Relaxed structures: I4/mcm RbN3(112) on I-42d CuGaTe2(110)

2 cells of RbN3(112) on 2 of CuGaTe2(110), with [1-10] along [1-10]; the film is strained by +4.0% and −4.0% in the plane and +0.5% along its normal. The learned potential PET-MAD placed the film on the substrate, for up to three pairs of terminations. DFT then relaxed up to 6 Å on each side of the interface, with the rest of the substrate held and the rest of the film rigid, and the same atoms of each slab alone.

The interface (22 Cu, 22 Ga, 84 N, 28 Rb and 44 Te atoms), relaxed in r2SCAN+rVV10:
200
Lattice="4.9109 6.925 0 -9.7651 6.925 0 0 0 56" pbc="T T F"
Te -5.002 6.11 6.935
Te 2.336 6.11 6.935
Te -0.088 2.702 7.218
Te -2.515 9.627 7.218
Cu -5.235 3.822 7.909
Cu 2.103 3.822 7.909
Ga -2.907 7.133 7.88
Ga 4.431 7.133 7.88
Cu -5.907 6.836 9.23
Cu 1.431 6.836 9.23
Ga -1.241 3.525 9.416
Te -6.102 9.444 9.382
Te 1.236 9.444 9.382
Ga -3.668 10.45 9.416
Te -8.438 6.148 9.474
Te -1.1 6.148 9.474
Cu 0 0.014 11.524
Te -4.848 6.083 11.465
Te 2.49 6.083 11.465
Cu -2.427 6.939 11.524
Ga -7.308 10.366 11.529
Ga 0.03 10.366 11.529
Te -0.034 2.576 11.579
Te -2.461 9.501 11.579
Te -1.235 6.019 13.604
Te -3.662 12.944 13.604
Te -3.634 2.637 13.701
Cu -1.214 3.462 13.652
Ga -6.096 6.925 13.652
Ga 1.242 6.925 13.652
Te -6.061 9.562 13.701
Cu -3.641 10.387 13.652
Te 0.035 2.637 15.726
Te -2.392 9.562 15.726
Ga 0 0 15.775
Cu -4.883 3.463 15.775
Cu 2.455 3.463 15.775
Te -4.904 6.019 15.824
Te 2.434 6.02 15.824
Ga -2.427 6.925 15.775
Te -6.117 9.482 17.848
Te 1.221 9.482 17.848
Ga -1.214 3.462 17.897
Te -8.516 6.099 17.946
Te -1.178 6.099 17.946
Cu -6.096 6.925 17.897
Cu 1.242 6.925 17.897
Ga -3.641 10.387 17.897
Cu 0 0 20.02
Ga -4.883 3.463 20.02
Ga 2.455 3.463 20.02
Te -4.847 6.099 19.971
Te 2.491 6.099 19.971
Cu -2.427 6.925 20.02
Te -0.021 2.557 20.069
Te -2.448 9.482 20.069
Cu -1.214 3.462 22.142
Te -1.235 6.019 22.093
Ga -6.096 6.925 22.142
Ga 1.242 6.925 22.142
Cu -3.641 10.387 22.142
Te -3.662 12.944 22.093
Te -3.634 2.637 22.191
Te -6.061 9.562 22.191
Te 0.014 2.637 24.217
Cu 2.425 3.481 24.241
Te -2.376 9.554 24.189
Ga -0.001 0.005 24.252
Te -4.88 5.995 24.302
Te 2.437 6.031 24.33
Ga -2.411 6.92 24.266
Cu 0.049 10.359 24.305
Te -6.132 9.453 26.282
Ga -3.673 10.398 26.316
Ga -1.244 3.444 26.396
Te -8.459 6.1 26.386
Te -1.08 6.076 26.404
Cu -6.021 6.904 26.387
Te 1.201 9.439 26.416
Cu 1.37 6.883 26.504
Cu -2.787 7.06 27.898
Cu 4.565 7.022 27.998
Ga 2.36 3.566 28.299
Ga -5.067 3.649 28.367
Te -2.556 9.498 28.496
Te -0.062 2.542 28.572
Te -4.989 6.189 28.591
Te 2.387 6.091 28.719
N -6.642 9.741 30.08
N 0.361 10.015 30.348
N -7.201 10.113 31.069
N -0.317 10.514 31.195
N -4.443 13.531 31.448
Rb -1.85 3.753 31.489
Rb 0.547 7.252 31.534
Rb -4.087 10.627 31.505
Rb -6.514 7.084 31.592
N -2.241 8.152 31.727
N -2.842 7.141 31.801
N 4.39 7.19 31.846
N -3.444 6.134 31.872
N 2.047 3.529 32.049
N -0.968 10.991 32.026
N 3.451 7.781 32.262
N -0.285 5.231 33.643
N -5.097 8.69 33.669
Rb 0.303 2.325 34.329
Rb 2.676 5.631 34.336
N -2.743 3.206 34.39
N -0.996 5.717 34.445
Rb -4.594 5.772 34.442
N -7.591 6.656 34.422
N 0.821 8.198 34.421
Rb -2.178 9.14 34.433
N 1.496 9.165 34.404
N -4.049 11.664 34.397
N -3.364 12.624 34.408
N -5.822 9.163 34.467
N -1.703 6.204 35.248
N -6.545 9.639 35.263
N 4.105 7.403 36.291
N -0.778 10.865 36.291
N 0.238 3.375 37.274
Rb -2.656 4.127 37.312
N 1.079 4.204 37.29
N 1.922 5.032 37.306
N -4.645 6.838 37.274
Rb -7.538 7.59 37.312
N -3.803 7.666 37.29
Rb -0.053 7.743 37.277
N 3.545 7.662 37.293
N -2.961 8.495 37.306
N -1.338 11.124 37.293
Rb -4.936 11.206 37.277
N 2.986 7.924 38.294
N -1.897 11.386 38.294
N -1.237 5.987 39.133
N -6.119 9.449 39.133
Rb -0.512 2.865 40.12
N -3.42 3.616 40.149
N -1.797 6.246 40.135
Rb -5.394 6.327 40.12
N -8.302 7.079 40.149
N -0.193 8.884 40.116
N -6.679 9.709 40.135
N 0.649 9.713 40.133
N -5.075 12.347 40.116
N -4.234 13.175 40.133
Rb 1.796 6.174 40.154
Rb -3.086 9.636 40.154
N -2.356 6.508 41.136
N -7.238 9.971 41.136
N 3.215 8.033 41.976
N -1.667 11.496 41.976
N -0.652 4.006 42.959
Rb -3.545 4.758 42.997
N 0.19 4.834 42.975
N 1.032 5.663 42.991
N -5.534 7.468 42.959
Rb -8.428 8.22 42.997
N -4.693 8.297 42.975
N 2.655 8.293 42.978
Rb -0.943 8.374 42.962
N -3.85 9.126 42.991
Rb -5.825 11.837 42.962
N -2.227 11.755 42.978
N 2.096 8.555 43.979
N -2.786 12.017 43.979
N -1.91 6.302 45.099
N -6.793 9.765 45.099
N 0.46 0.836 45.874
Rb -1.42 3.35 45.916
N 2.256 3.337 45.884
N -4.423 4.298 45.874
N 4.045 5.819 45.911
Rb 1.031 6.742 45.942
Rb -6.302 6.812 45.916
N -2.626 6.799 45.884
N 4.705 6.791 45.9
N -0.837 9.281 45.911
Rb -3.852 10.204 45.942
N -0.177 10.253 45.9
N 1.54 3.835 46.674
N -3.342 7.298 46.674
N 2.761 8.165 48.109
N -2.122 11.627 48.109
N 1.881 8.795 48.579
N -3.002 12.258 48.579
Rb 0.648 1.857 48.742
N -1.261 4.375 48.746
Rb -4.234 5.32 48.742
N -6.144 7.837 48.746
N -0.555 5.316 48.775
Rb 3.129 5.319 48.761
N 0.153 6.257 48.8
N -5.437 8.778 48.775
Rb -1.753 8.781 48.761
N -4.73 9.72 48.8
N 1.008 9.423 49.03
N -3.875 12.886 49.03

The strained slab of I4/mcm RbN3(112) alone (84 N and 28 Rb atoms), relaxed in r2SCAN+rVV10:
112
Lattice="4.9109 6.925 0 -9.7651 6.925 0 0 0 32" pbc="T T F"
N 0.338 9.983 7.107
N -4.545 13.446 7.109
N 1.207 2.728 7.364
Rb -1.809 3.7 7.403
N 1.883 3.694 7.378
N 2.562 4.659 7.389
N -3.675 6.19 7.364
Rb -6.691 7.162 7.403
N -2.999 7.156 7.378
Rb 0.653 7.164 7.419
N -2.321 8.121 7.389
Rb -4.229 10.626 7.419
N 4.348 7.144 7.572
N -0.535 10.606 7.571
N 3.468 7.772 8.052
N -1.414 11.234 8.052
N -0.238 5.189 9.475
N -5.12 8.651 9.475
Rb 0.286 2.271 10.184
N -2.737 3.195 10.246
Rb -4.596 5.734 10.184
Rb 2.727 5.664 10.207
N -7.619 6.658 10.246
Rb -2.155 9.127 10.207
N -0.956 5.68 10.27
N 0.837 8.182 10.27
N -5.838 9.142 10.27
N 1.507 9.151 10.255
N -4.045 11.644 10.271
N -3.376 12.614 10.256
N -1.67 6.171 11.063
N -6.553 9.634 11.062
N 4.133 7.375 12.149
N -0.75 10.837 12.149
N 0.266 3.347 13.132
N 1.108 4.176 13.148
N -4.617 6.81 13.132
N -3.775 7.638 13.148
Rb -0.025 7.715 13.135
Rb -4.907 11.178 13.135
Rb -2.628 4.099 13.17
N 1.95 5.004 13.164
Rb -7.51 7.562 13.17
N 3.573 7.634 13.151
N -2.933 8.467 13.164
N -1.309 11.097 13.151
N 3.014 7.896 14.152
N -1.868 11.359 14.152
N -1.209 5.959 14.992
N -6.091 9.421 14.992
Rb -0.484 2.837 15.978
N -3.392 3.588 16.007
Rb 1.824 6.146 16.012
N -1.769 6.218 15.993
Rb -5.366 6.3 15.978
N -8.274 7.051 16.007
N -0.165 8.856 15.974
Rb -3.058 9.608 16.012
N -6.651 9.681 15.993
N 0.677 9.685 15.991
N -5.047 12.319 15.974
N -4.206 13.147 15.991
N -2.328 6.48 16.994
N -7.21 9.943 16.994
N 3.243 8.006 17.834
N -1.639 11.468 17.834
N -0.624 3.978 18.817
N 0.218 4.807 18.833
N 1.06 5.635 18.849
N -5.506 7.441 18.817
N -4.665 8.269 18.833
Rb -0.914 8.346 18.82
N 2.683 8.265 18.836
N -3.822 9.098 18.849
N -2.199 11.727 18.836
Rb -5.797 11.809 18.82
Rb -3.517 4.73 18.855
Rb -8.4 8.193 18.855
N 2.124 8.527 19.837
N -2.758 11.989 19.837
N -1.882 6.274 20.957
N -6.764 9.737 20.957
N 0.488 0.808 21.732
N 2.285 3.309 21.742
N -4.395 4.271 21.732
N -2.598 6.771 21.742
Rb -1.391 3.322 21.774
N 4.074 5.791 21.769
Rb 1.059 6.714 21.8
Rb -6.274 6.785 21.774
N 4.734 6.763 21.758
N -0.809 9.253 21.769
Rb -3.824 10.177 21.8
N -0.149 10.225 21.758
N 1.569 3.808 22.532
N -3.314 7.27 22.532
N 2.789 8.137 23.967
N -2.094 11.6 23.967
N 1.909 8.767 24.437
N -2.974 12.23 24.437
Rb 0.676 1.83 24.6
N -1.233 4.347 24.604
Rb -4.206 5.292 24.6
N -0.526 5.288 24.633
Rb 3.158 5.291 24.619
N -6.116 7.81 24.604
N -5.409 8.751 24.633
Rb -1.725 8.753 24.619
N 0.181 6.229 24.658
N -4.702 9.692 24.658
N 1.036 9.396 24.888
N -3.847 12.858 24.888
